Relaxed surfaces of TiCo3O8 (Immm)

Miller indices refer to the conventional cell with roughly a = 5.7 Å, b = 6.2 Å, c = 6.2 Å. A slab's termination, or an adsorbate's site, needn't be the most stable one. Unless it was free, the lattice is the bulk crystal's, which may come from another functional.

A (010) slab (12 Co, 32 O and 4 Ti atoms, net moment 16 μB), relaxed in r2SCAN:
48
Lattice="5.7352 0 0 0 6.1362 0 0 0 26.3581" pbc="T T F"
O 0 3.068 7.307
O 2.868 3.068 7.263
O 1.468 1.191 8.359
O 4.267 1.191 8.359
Co 1.457 3.068 8.413
Co 4.278 3.068 8.413
O 1.468 4.946 8.359
O 4.267 4.946 8.359
Ti 0 0 8.725
Co 2.868 0 8.659
O 2.868 3.068 9.604
O 0 3.068 9.684
O 0 0 10.503
O 2.868 0 10.52
Ti 2.868 3.068 11.481
O 1.408 1.831 11.623
O 4.327 1.831 11.623
Co 0 3.068 11.595
O 1.408 4.306 11.623
O 4.327 4.306 11.623
Co 1.412 0 11.726
Co 4.324 0 11.726
O 0 0 12.861
O 2.868 0 12.905
O 0 3.068 13.453
O 2.868 3.068 13.497
Co 1.456 3.068 14.632
Co 4.279 3.068 14.632
O 1.459 1.237 14.735
O 4.276 1.237 14.735
O 1.459 4.899 14.735
O 4.276 4.899 14.735
Co 2.868 0 14.763
Ti 0 0 14.877
O 0 3.068 15.838
O 2.868 3.068 15.855
O 2.868 0 16.674
O 0 0 16.754
Ti 2.868 3.068 17.633
Co 0 3.068 17.699
Co 1.41 0 17.946
Co 4.325 0 17.946
O 1.4 1.877 17.999
O 4.336 1.877 17.999
O 1.4 4.259 17.999
O 4.336 4.259 17.999
O 0 0 19.096
O 2.868 0 19.051

A (001) slab (12 Co, 32 O and 4 Ti atoms, net moment 12 μB), relaxed in r2SCAN:
48
Lattice="5.7352 0 0 0 6.1685 0 0 0 26.3791" pbc="T T F"
O 1.549 0 7.328
O 4.187 0 7.328
Ti 0 0 8.245
O 2.868 1.923 8.501
O 0 1.955 8.491
O 0 4.213 8.491
O 2.868 4.245 8.501
Co 2.868 0 8.585
Co 1.428 3.084 8.726
Co 4.307 3.084 8.726
O 1.456 0 9.76
O 4.279 0 9.76
O 1.397 3.084 10.443
O 4.339 3.084 10.443
Co 1.458 0 11.543
Co 4.277 0 11.543
O 0 1.199 11.606
O 2.868 1.176 11.576
Co 0 3.084 11.619
O 0 4.969 11.606
O 2.868 4.993 11.576
Ti 2.868 3.084 11.897
O 1.372 3.084 12.927
O 4.363 3.084 12.927
O 1.495 0 13.452
O 4.24 0 13.452
Ti 0 0 14.482
Co 2.868 0 14.76
O 0 1.909 14.803
O 2.868 1.885 14.773
Co 1.409 3.084 14.836
Co 4.326 3.084 14.836
O 0 4.26 14.803
O 2.868 4.284 14.773
O 1.471 0 15.936
O 4.264 0 15.936
O 1.412 3.084 16.619
O 4.323 3.084 16.619
Co 1.439 0 17.653
Co 4.296 0 17.653
Co 0 3.084 17.794
O 2.868 1.129 17.889
O 0 1.161 17.878
O 0 5.007 17.878
O 2.868 5.039 17.889
Ti 2.868 3.084 18.134
O 1.319 3.084 19.051
O 4.416 3.084 19.051

A (031) slab (18 Co, 48 O and 6 Ti atoms, net moment 26 μB), relaxed in r2SCAN with the first 32 atoms held:
72
Lattice="5.7352 0 0 -2.8676 9.7074 0 0 0 26.9565" pbc="T T F"
O 1.464 3.133 11.249
O 4.271 3.133 11.249
O 0 8.39 11.519
O 2.868 8.376 11.477
Ti 0 1.96 11.642
Co 2.868 1.96 11.642
O 2.868 5.237 11.766
O 0 5.251 11.808
O 1.464 0.787 12.036
O 4.271 0.787 12.036
Co -1.405 8.758 12.617
Co 1.405 8.758 12.617
O -1.403 7.022 13.199
O 1.403 7.022 13.199
O 2.868 2.558 13.427
O 0 2.572 13.468
Co 0 5.849 13.592
Ti 2.868 5.849 13.592
O 0 9.126 13.716
O 2.868 9.14 13.758
O 1.403 4.676 13.985
O 4.332 4.676 13.985
Co 1.405 2.94 14.567
Co 4.33 2.94 14.567
O 1.403 1.204 15.149
O 4.332 1.204 15.149
O 0 6.447 15.376
O 2.868 6.461 15.418
Co 0 0.031 15.542
Ti 2.868 0.031 15.542
O 0 3.308 15.665
O 2.868 3.322 15.707
O -1.333 4.83 7.118
O 1.337 4.837 7.124
O 0.004 0.566 7.571
O 2.871 0.555 7.621
Ti 2.868 4.054 7.749
Co 0.002 3.811 7.788
O 1.411 2.646 7.978
O 4.329 2.644 7.981
Co 1.411 0.949 8.663
Co 4.332 0.949 8.665
O -1.477 8.825 9.156
O 1.488 8.831 9.166
O 2.869 4.482 9.52
O 0.001 4.459 9.582
O 0.005 1.323 9.788
O 2.87 1.335 9.849
Ti 0.012 7.83 9.808
Co 2.883 7.789 9.836
O -1.455 6.576 9.954
O 1.462 6.577 9.964
Co 1.449 4.86 10.679
Co 4.288 4.862 10.679
O -1.469 8.586 15.915
O 1.469 8.586 15.915
Co -1.465 6.868 16.541
Co 1.464 6.868 16.541
O 0 0.608 17.338
O -1.444 5.16 17.266
O 1.444 5.159 17.266
O 2.867 0.628 17.415
Ti 0 3.869 17.38
Co 2.868 3.989 17.449
O 0 7.264 17.593
O 2.868 7.266 17.625
O 1.476 2.944 18.15
O 4.259 2.944 18.15
Co 1.447 1.032 18.516
Co 4.288 1.032 18.516
O 2.867 0.939 19.64
O 0 0.978 19.581

A (011) slab (9 Co, 24 O and 3 Ti atoms, net moment 13 μB), relaxed in r2SCAN with the first 15 atoms held:
36
Lattice="5.2105 0 0 -2.0541 4.7885 0 0 0 27.3013" pbc="T T F"
O 0.115 1.678 11.251
O 1.66 4.021 11.251
O 2.73 1.635 11.7
O -0.876 4.012 11.731
Co -0.964 2.386 12.549
Co 0.583 4.733 12.549
O 4.154 0.696 13.397
O 0.496 3.108 13.366
O 1.558 0.654 13.846
O 3.17 3.099 13.846
Ti 1.635 2.357 14.724
Co -1.997 4.751 14.724
O 0.101 1.614 15.601
O 1.713 4.059 15.601
O -0.883 4.017 16.051
O 2.929 1.504 7.275
O -0.667 3.874 7.304
Co -1.011 2.365 8.237
Co 0.584 4.785 8.237
O 4.28 0.613 8.833
O 0.635 3.016 8.954
O 1.636 0.701 9.545
O 3.158 3.009 9.545
Ti 5.208 0.002 10.442
Co 1.658 2.342 10.38
O 2.755 1.618 16.135
Co -0.969 2.342 16.901
Co 0.623 4.756 16.901
O 0.562 3.064 17.676
O 4.187 0.675 17.759
O 1.706 0.603 18.308
O 3.275 2.983 18.308
Co 1.683 2.325 19.005
Ti 5.169 0.027 19.151
O 0.456 1.546 20.062
O 1.916 3.76 20.062
